Relaxed structures from a DFT study of an ordered alloy with In on 1 of 4 Ga sites in GaN (P63mc); wurtzite structure, neutral Ga3InN4 cell of symmetry P3m1, In fills whole (0001) planes, in tension along [0001]

They can include metastable forms, forms that only their symmetry keeps from distorting, and reference structures, such as a clean host or a free molecule. Many lattices were held, and may come from another functional.

The crystal with its guest (Ga3InN4), relaxed in r2SCAN with the lattice free:
{"group": "P3m1", "cell": {"a": 3.27, "c": 10.729}, "sites": [["Ga", "1b", "1/3", "2/3", 0.501], ["Ga", "1c", "2/3", "1/3", 0.2617], ["Ga", "1c", "2/3", "1/3", 0.7401], ["In", "1b", "1/3", "2/3", 0.0012], ["N", "1b", "1/3", "2/3", 0.2041], ["N", "1b", "1/3", "2/3", 0.6828], ["N", "1c", "2/3", "1/3", 0.4435], ["N", "1c", "2/3", "1/3", 0.9197]]}

The crystal with its guest (Ga3InN4), relaxed in r2SCAN with its tensile strain held at 1% and its other strains free:
{"group": "P3m1", "cell": {"a": 3.263, "c": 10.836}, "sites": [["Ga", "1b", "1/3", "2/3", 0.5015], ["Ga", "1c", "2/3", "1/3", 0.2621], ["Ga", "1c", "2/3", "1/3", 0.7406], ["In", "1b", "1/3", "2/3", 0.0017], ["N", "1b", "1/3", "2/3", 0.2037], ["N", "1b", "1/3", "2/3", 0.6823], ["N", "1c", "2/3", "1/3", 0.443], ["N", "1c", "2/3", "1/3", 0.9191]]}

The crystal with its guest (Ga3InN4), relaxed in r2SCAN with its tensile strain held at 2.5% and its other strains free:
{"group": "P3m1", "cell": {"a": 3.253, "c": 10.997}, "sites": [["Ga", "1a", 0, 0, 0.2627], ["Ga", "1a", 0, 0, 0.7413], ["Ga", "1c", "2/3", "1/3", 0.502], ["In", "1c", "2/3", "1/3", 0.0024], ["N", "1a", 0, 0, 0.4424], ["N", "1a", 0, 0, 0.9185], ["N", "1c", "2/3", "1/3", 0.2032], ["N", "1c", "2/3", "1/3", 0.6816]]}

The crystal with its guest (Ga3InN4), relaxed in r2SCAN with its tensile strain held at 5% and its other strains free:
{"group": "P3m1", "cell": {"a": 3.24, "c": 11.265}, "sites": [["Ga", "1a", 0, 0, 0.5028], ["Ga", "1b", "1/3", "2/3", 0.2636], ["Ga", "1b", "1/3", "2/3", 0.7419], ["In", "1a", 0, 0, 0.0028], ["N", "1a", 0, 0, 0.2026], ["N", "1a", 0, 0, 0.681], ["N", "1b", "1/3", "2/3", 0.4418], ["N", "1b", "1/3", "2/3", 0.9175]]}

The crystal with its guest (Ga3InN4), relaxed in r2SCAN with its tensile strain held at 7.5% and its other strains free:
{"group": "P3m1", "cell": {"a": 3.229, "c": 11.533}, "sites": [["Ga", "1a", 0, 0, 0.2639], ["Ga", "1a", 0, 0, 0.7423], ["Ga", "1c", "2/3", "1/3", 0.5034], ["In", "1c", "2/3", "1/3", 0.0028], ["N", "1a", 0, 0, 0.4414], ["N", "1a", 0, 0, 0.9169], ["N", "1c", "2/3", "1/3", 0.2026], ["N", "1c", "2/3", "1/3", 0.6808]]}

The crystal with its guest (Ga3InN4), relaxed in r2SCAN with its tensile strain held at 10% and its other strains free:
{"group": "P3m1", "cell": {"a": 3.221, "c": 11.802}, "sites": [["Ga", "1a", 0, 0, 0.2642], ["Ga", "1a", 0, 0, 0.742], ["Ga", "1c", "2/3", "1/3", 0.5033], ["In", "1c", "2/3", "1/3", 0.0023], ["N", "1a", 0, 0, 0.442], ["N", "1a", 0, 0, 0.9161], ["N", "1c", "2/3", "1/3", 0.2035], ["N", "1c", "2/3", "1/3", 0.6806]]}

The crystal with its guest (Ga3InN4), relaxed in r2SCAN with its tensile strain held at 12.5% and its other strains free:
{"group": "P3m1", "cell": {"a": 3.218, "c": 12.07}, "sites": [["Ga", "1a", 0, 0, 0.5027], ["Ga", "1b", "1/3", "2/3", 0.2645], ["Ga", "1b", "1/3", "2/3", 0.7407], ["In", "1a", 0, 0, 0.0005], ["N", "1a", 0, 0, 0.2054], ["N", "1a", 0, 0, 0.6811], ["N", "1b", "1/3", "2/3", 0.4434], ["N", "1b", "1/3", "2/3", 0.9156]]}

The crystal with its guest (Ga3InN4), relaxed in r2SCAN with its tensile strain held at 17.5% and its other strains free:
{"group": "P3m1", "cell": {"a": 3.229, "c": 12.606}, "sites": [["Ga", "1b", "1/3", "2/3", 0.5014], ["Ga", "1c", "2/3", "1/3", 0.2668], ["Ga", "1c", "2/3", "1/3", 0.7334], ["In", "1b", "1/3", "2/3", 0.9857], ["N", "1b", "1/3", "2/3", 0.2204], ["N", "1b", "1/3", "2/3", 0.6841], ["N", "1c", "2/3", "1/3", 0.4527], ["N", "1c", "2/3", "1/3", 0.9095]]}

The crystal with its guest (Ga3InN4), relaxed in r2SCAN with its tensile strain held at 16.25% and its other strains free:
{"group": "P3m1", "cell": {"a": 3.222, "c": 12.472}, "sites": [["Ga", "1b", "1/3", "2/3", 0.5008], ["Ga", "1c", "2/3", "1/3", 0.2641], ["Ga", "1c", "2/3", "1/3", 0.7367], ["In", "1b", "1/3", "2/3", 0.9942], ["N", "1b", "1/3", "2/3", 0.2124], ["N", "1b", "1/3", "2/3", 0.6832], ["N", "1c", "2/3", "1/3", 0.4479], ["N", "1c", "2/3", "1/3", 0.9146]]}

The crystal with its guest (Ga3InN4), relaxed in r2SCAN with its tensile strain held at 15.62% and its other strains free:
{"group": "P3m1", "cell": {"a": 3.221, "c": 12.404}, "sites": [["Ga", "1a", 0, 0, 0.5013], ["Ga", "1b", "1/3", "2/3", 0.2642], ["Ga", "1b", "1/3", "2/3", 0.7375], ["In", "1a", 0, 0, 0.9955], ["N", "1a", 0, 0, 0.211], ["N", "1a", 0, 0, 0.6828], ["N", "1b", "1/3", "2/3", 0.4469], ["N", "1b", "1/3", "2/3", 0.9148]]}

The crystal with its guest (Ga3InN4), relaxed in r2SCAN with its tensile strain held at 14.58% and its other strains free:
{"group": "P3m1", "cell": {"a": 3.219, "c": 12.293}, "sites": [["Ga", "1b", "1/3", "2/3", 0.5018], ["Ga", "1c", "2/3", "1/3", 0.2643], ["Ga", "1c", "2/3", "1/3", 0.7387], ["In", "1b", "1/3", "2/3", 0.9975], ["N", "1b", "1/3", "2/3", 0.2089], ["N", "1b", "1/3", "2/3", 0.6821], ["N", "1c", "2/3", "1/3", 0.4455], ["N", "1c", "2/3", "1/3", 0.9151]]}

The crystal with its guest (Ga3InN4), relaxed in r2SCAN with its tensile strain held at 15% and its other strains free:
{"group": "P3m1", "cell": {"a": 3.219, "c": 12.338}, "sites": [["Ga", "1a", 0, 0, 0.5019], ["Ga", "1b", "1/3", "2/3", 0.2647], ["Ga", "1b", "1/3", "2/3", 0.7383], ["In", "1a", 0, 0, 0.9961], ["N", "1a", 0, 0, 0.2102], ["N", "1a", 0, 0, 0.6824], ["N", "1b", "1/3", "2/3", 0.4462], ["N", "1b", "1/3", "2/3", 0.9143]]}

The crystal with its guest (Ga3InN4), relaxed in r2SCAN with its tensile strain held at 14% and its other strains free:
{"group": "P3m1", "cell": {"a": 3.218, "c": 12.231}, "sites": [["Ga", "1b", "1/3", "2/3", 0.5022], ["Ga", "1c", "2/3", "1/3", 0.2644], ["Ga", "1c", "2/3", "1/3", 0.7396], ["In", "1b", "1/3", "2/3", 0.9982], ["N", "1b", "1/3", "2/3", 0.2079], ["N", "1b", "1/3", "2/3", 0.6819], ["N", "1c", "2/3", "1/3", 0.4448], ["N", "1c", "2/3", "1/3", 0.915]]}

The crystal with its guest (Ga3InN4), relaxed in PBEsol with the lattice free:
{"group": "P3m1", "cell": {"a": 3.266, "c": 10.719}, "sites": [["Ga", "1a", 0, 0, 0.2613], ["Ga", "1a", 0, 0, 0.7402], ["Ga", "1c", "2/3", "1/3", 0.5009], ["In", "1c", "2/3", "1/3", 0.0016], ["N", "1a", 0, 0, 0.4433], ["N", "1a", 0, 0, 0.9199], ["N", "1c", "2/3", "1/3", 0.2039], ["N", "1c", "2/3", "1/3", 0.6829]]}

The crystal with its guest (Ga3InN4), relaxed in PBEsol with its tensile strain held at 1% and its other strains free:
{"group": "P3m1", "cell": {"a": 3.258, "c": 10.826}, "sites": [["Ga", "1a", 0, 0, 0.5014], ["Ga", "1b", "1/3", "2/3", 0.2618], ["Ga", "1b", "1/3", "2/3", 0.7408], ["In", "1a", 0, 0, 0.0021], ["N", "1a", 0, 0, 0.2034], ["N", "1a", 0, 0, 0.6824], ["N", "1b", "1/3", "2/3", 0.4428], ["N", "1b", "1/3", "2/3", 0.9194]]}

The crystal with its guest (Ga3InN4), relaxed in PBEsol with its tensile strain held at 2.5% and its other strains free:
{"group": "P3m1", "cell": {"a": 3.249, "c": 10.987}, "sites": [["Ga", "1b", "1/3", "2/3", 0.502], ["Ga", "1c", "2/3", "1/3", 0.2624], ["Ga", "1c", "2/3", "1/3", 0.7414], ["In", "1b", "1/3", "2/3", 0.0027], ["N", "1b", "1/3", "2/3", 0.2029], ["N", "1b", "1/3", "2/3", 0.6817], ["N", "1c", "2/3", "1/3", 0.4422], ["N", "1c", "2/3", "1/3", 0.9186]]}

The crystal with its guest (Ga3InN4), relaxed in PBEsol with its tensile strain held at 5% and its other strains free:
{"group": "P3m1", "cell": {"a": 3.234, "c": 11.255}, "sites": [["Ga", "1b", "1/3", "2/3", 0.5029], ["Ga", "1c", "2/3", "1/3", 0.2632], ["Ga", "1c", "2/3", "1/3", 0.7422], ["In", "1b", "1/3", "2/3", 0.0033], ["N", "1b", "1/3", "2/3", 0.2022], ["N", "1b", "1/3", "2/3", 0.6809], ["N", "1c", "2/3", "1/3", 0.4415], ["N", "1c", "2/3", "1/3", 0.9177]]}

The crystal with its guest (Ga3InN4), relaxed in PBEsol with its tensile strain held at 7.5% and its other strains free:
{"group": "P3m1", "cell": {"a": 3.223, "c": 11.523}, "sites": [["Ga", "1b", "1/3", "2/3", 0.5034], ["Ga", "1c", "2/3", "1/3", 0.264], ["Ga", "1c", "2/3", "1/3", 0.7423], ["In", "1b", "1/3", "2/3", 0.0034], ["N", "1b", "1/3", "2/3", 0.2023], ["N", "1b", "1/3", "2/3", 0.6804], ["N", "1c", "2/3", "1/3", 0.4414], ["N", "1c", "2/3", "1/3", 0.9167]]}

The crystal with its guest (Ga3InN4), relaxed in PBEsol with its tensile strain held at 10% and its other strains free:
{"group": "P3m1", "cell": {"a": 3.216, "c": 11.791}, "sites": [["Ga", "1b", "1/3", "2/3", 0.5034], ["Ga", "1c", "2/3", "1/3", 0.2644], ["Ga", "1c", "2/3", "1/3", 0.7422], ["In", "1b", "1/3", "2/3", 0.003], ["N", "1b", "1/3", "2/3", 0.2028], ["N", "1b", "1/3", "2/3", 0.6804], ["N", "1c", "2/3", "1/3", 0.4417], ["N", "1c", "2/3", "1/3", 0.9162]]}

The crystal with its guest (Ga3InN4), relaxed in PBEsol with its tensile strain held at 12.5% and its other strains free:
{"group": "P3m1", "cell": {"a": 3.211, "c": 12.059}, "sites": [["Ga", "1a", 0, 0, 0.5029], ["Ga", "1b", "1/3", "2/3", 0.264], ["Ga", "1b", "1/3", "2/3", 0.7413], ["In", "1a", 0, 0, 0.0016], ["N", "1a", 0, 0, 0.2047], ["N", "1a", 0, 0, 0.6809], ["N", "1b", "1/3", "2/3", 0.4426], ["N", "1b", "1/3", "2/3", 0.9159]]}

The crystal with its guest (Ga3InN4), relaxed in PBEsol with its tensile strain held at 17.5% and its other strains free:
{"group": "P3m1", "cell": {"a": 3.224, "c": 12.595}, "sites": [["Ga", "1b", "1/3", "2/3", 0.502], ["Ga", "1c", "2/3", "1/3", 0.2672], ["Ga", "1c", "2/3", "1/3", 0.7341], ["In", "1b", "1/3", "2/3", 0.9863], ["N", "1b", "1/3", "2/3", 0.2199], ["N", "1b", "1/3", "2/3", 0.6835], ["N", "1c", "2/3", "1/3", 0.4519], ["N", "1c", "2/3", "1/3", 0.909]]}

The crystal with its guest (Ga3InN4), relaxed in PBEsol with its tensile strain held at 16.25% and its other strains free:
{"group": "P3m1", "cell": {"a": 3.215, "c": 12.461}, "sites": [["Ga", "1a", 0, 0, 0.2638], ["Ga", "1a", 0, 0, 0.7377], ["Ga", "1c", "2/3", "1/3", 0.501], ["In", "1c", "2/3", "1/3", 0.996], ["N", "1a", 0, 0, 0.4468], ["N", "1a", 0, 0, 0.9149], ["N", "1c", "2/3", "1/3", 0.2108], ["N", "1c", "2/3", "1/3", 0.6829]]}

The crystal with its guest (Ga3InN4), relaxed in PBEsol with its tensile strain held at 15% and its other strains free:
{"group": "P3m1", "cell": {"a": 3.213, "c": 12.327}, "sites": [["Ga", "1b", "1/3", "2/3", 0.5021], ["Ga", "1c", "2/3", "1/3", 0.2645], ["Ga", "1c", "2/3", "1/3", 0.739], ["In", "1b", "1/3", "2/3", 0.9976], ["N", "1b", "1/3", "2/3", 0.209], ["N", "1b", "1/3", "2/3", 0.6819], ["N", "1c", "2/3", "1/3", 0.4453], ["N", "1c", "2/3", "1/3", 0.9146]]}

The crystal with its guest (Ga3InN4), relaxed in PBEsol with its tensile strain held at 14.34% and its other strains free:
{"group": "P3m1", "cell": {"a": 3.212, "c": 12.256}, "sites": [["Ga", "1b", "1/3", "2/3", 0.5024], ["Ga", "1c", "2/3", "1/3", 0.2644], ["Ga", "1c", "2/3", "1/3", 0.7397], ["In", "1b", "1/3", "2/3", 0.9988], ["N", "1b", "1/3", "2/3", 0.2077], ["N", "1b", "1/3", "2/3", 0.6816], ["N", "1c", "2/3", "1/3", 0.4445], ["N", "1c", "2/3", "1/3", 0.915]]}

The crystal with its guest (Ga3InN4), relaxed in RPBE with the lattice free:
{"group": "P3m1", "cell": {"a": 3.332, "c": 10.913}, "sites": [["Ga", "1b", "1/3", "2/3", 0.501], ["Ga", "1c", "2/3", "1/3", 0.2613], ["Ga", "1c", "2/3", "1/3", 0.7405], ["In", "1b", "1/3", "2/3", 0.0008], ["N", "1b", "1/3", "2/3", 0.2037], ["N", "1b", "1/3", "2/3", 0.683], ["N", "1c", "2/3", "1/3", 0.4434], ["N", "1c", "2/3", "1/3", 0.9204]]}

The crystal with its guest (Ga3InN4), relaxed in RPBE with its tensile strain held at 1% and its other strains free:
{"group": "P3m1", "cell": {"a": 3.325, "c": 11.022}, "sites": [["Ga", "1a", 0, 0, 0.2617], ["Ga", "1a", 0, 0, 0.7409], ["Ga", "1c", "2/3", "1/3", 0.5014], ["In", "1c", "2/3", "1/3", 0.0013], ["N", "1a", 0, 0, 0.443], ["N", "1a", 0, 0, 0.9199], ["N", "1c", "2/3", "1/3", 0.2034], ["N", "1c", "2/3", "1/3", 0.6826]]}

The crystal with its guest (Ga3InN4), relaxed in RPBE with its tensile strain held at 2.5% and its other strains free:
{"group": "P3m1", "cell": {"a": 3.316, "c": 11.186}, "sites": [["Ga", "1a", 0, 0, 0.5019], ["Ga", "1b", "1/3", "2/3", 0.2622], ["Ga", "1b", "1/3", "2/3", 0.7414], ["In", "1a", 0, 0, 0.0018], ["N", "1a", 0, 0, 0.2029], ["N", "1a", 0, 0, 0.6821], ["N", "1b", "1/3", "2/3", 0.4425], ["N", "1b", "1/3", "2/3", 0.9192]]}

The crystal with its guest (Ga3InN4), relaxed in RPBE with its tensile strain held at 5% and its other strains free:
{"group": "P3m1", "cell": {"a": 3.303, "c": 11.459}, "sites": [["Ga", "1a", 0, 0, 0.5026], ["Ga", "1b", "1/3", "2/3", 0.263], ["Ga", "1b", "1/3", "2/3", 0.742], ["In", "1a", 0, 0, 0.0021], ["N", "1a", 0, 0, 0.2025], ["N", "1a", 0, 0, 0.6814], ["N", "1b", "1/3", "2/3", 0.442], ["N", "1b", "1/3", "2/3", 0.9183]]}

The crystal with its guest (Ga3InN4), relaxed in RPBE with its tensile strain held at 7.5% and its other strains free:
{"group": "P3m1", "cell": {"a": 3.295, "c": 11.732}, "sites": [["Ga", "1b", "1/3", "2/3", 0.5028], ["Ga", "1c", "2/3", "1/3", 0.2634], ["Ga", "1c", "2/3", "1/3", 0.742], ["In", "1b", "1/3", "2/3", 0.002], ["N", "1b", "1/3", "2/3", 0.2029], ["N", "1b", "1/3", "2/3", 0.6812], ["N", "1c", "2/3", "1/3", 0.4421], ["N", "1c", "2/3", "1/3", 0.9176]]}

The crystal with its guest (Ga3InN4), relaxed in RPBE with its tensile strain held at 10% and its other strains free:
{"group": "P3m1", "cell": {"a": 3.289, "c": 12.004}, "sites": [["Ga", "1b", "1/3", "2/3", 0.5026], ["Ga", "1c", "2/3", "1/3", 0.2634], ["Ga", "1c", "2/3", "1/3", 0.7414], ["In", "1b", "1/3", "2/3", 0.0011], ["N", "1b", "1/3", "2/3", 0.2041], ["N", "1b", "1/3", "2/3", 0.6815], ["N", "1c", "2/3", "1/3", 0.4427], ["N", "1c", "2/3", "1/3", 0.9172]]}

The crystal with its guest (Ga3InN4), relaxed in RPBE with its tensile strain held at 15% and its other strains free:
{"group": "P3m1", "cell": {"a": 3.289, "c": 12.55}, "sites": [["Ga", "1a", 0, 0, 0.5002], ["Ga", "1b", "1/3", "2/3", 0.2626], ["Ga", "1b", "1/3", "2/3", 0.737], ["In", "1a", 0, 0, 0.9945], ["N", "1a", 0, 0, 0.2112], ["N", "1a", 0, 0, 0.6843], ["N", "1b", "1/3", "2/3", 0.4478], ["N", "1b", "1/3", "2/3", 0.9166]]}

The crystal with its guest (Ga3InN4), relaxed in RPBE with its tensile strain held at 12.5% and its other strains free:
{"group": "P3m1", "cell": {"a": 3.286, "c": 12.277}, "sites": [["Ga", "1a", 0, 0, 0.5018], ["Ga", "1b", "1/3", "2/3", 0.2633], ["Ga", "1b", "1/3", "2/3", 0.7397], ["In", "1a", 0, 0, 0.9984], ["N", "1a", 0, 0, 0.207], ["N", "1a", 0, 0, 0.6824], ["N", "1b", "1/3", "2/3", 0.4447], ["N", "1b", "1/3", "2/3", 0.9166]]}

The crystal with its guest (Ga3InN4), relaxed in RPBE with its tensile strain held at 14.37% and its other strains free:
{"group": "P3m1", "cell": {"a": 3.288, "c": 12.481}, "sites": [["Ga", "1a", 0, 0, 0.5007], ["Ga", "1b", "1/3", "2/3", 0.2626], ["Ga", "1b", "1/3", "2/3", 0.7378], ["In", "1a", 0, 0, 0.996], ["N", "1a", 0, 0, 0.2096], ["N", "1a", 0, 0, 0.6838], ["N", "1b", "1/3", "2/3", 0.4467], ["N", "1b", "1/3", "2/3", 0.9168]]}

The crystal with its guest (Ga3InN4), relaxed in RPBE with its tensile strain held at 13.75% and its other strains free:
{"group": "P3m1", "cell": {"a": 3.287, "c": 12.414}, "sites": [["Ga", "1a", 0, 0, 0.5013], ["Ga", "1b", "1/3", "2/3", 0.2632], ["Ga", "1b", "1/3", "2/3", 0.7384], ["In", "1a", 0, 0, 0.9965], ["N", "1a", 0, 0, 0.2091], ["N", "1a", 0, 0, 0.6831], ["N", "1b", "1/3", "2/3", 0.4461], ["N", "1b", "1/3", "2/3", 0.9163]]}

The crystal with its guest (Ga3InN4), relaxed in RPBE with its tensile strain held at 13.17% and its other strains free:
{"group": "P3m1", "cell": {"a": 3.287, "c": 12.35}, "sites": [["Ga", "1b", "1/3", "2/3", 0.5016], ["Ga", "1c", "2/3", "1/3", 0.2632], ["Ga", "1c", "2/3", "1/3", 0.739], ["In", "1b", "1/3", "2/3", 0.9974], ["N", "1b", "1/3", "2/3", 0.2081], ["N", "1b", "1/3", "2/3", 0.6828], ["N", "1c", "2/3", "1/3", 0.4454], ["N", "1c", "2/3", "1/3", 0.9165]]}
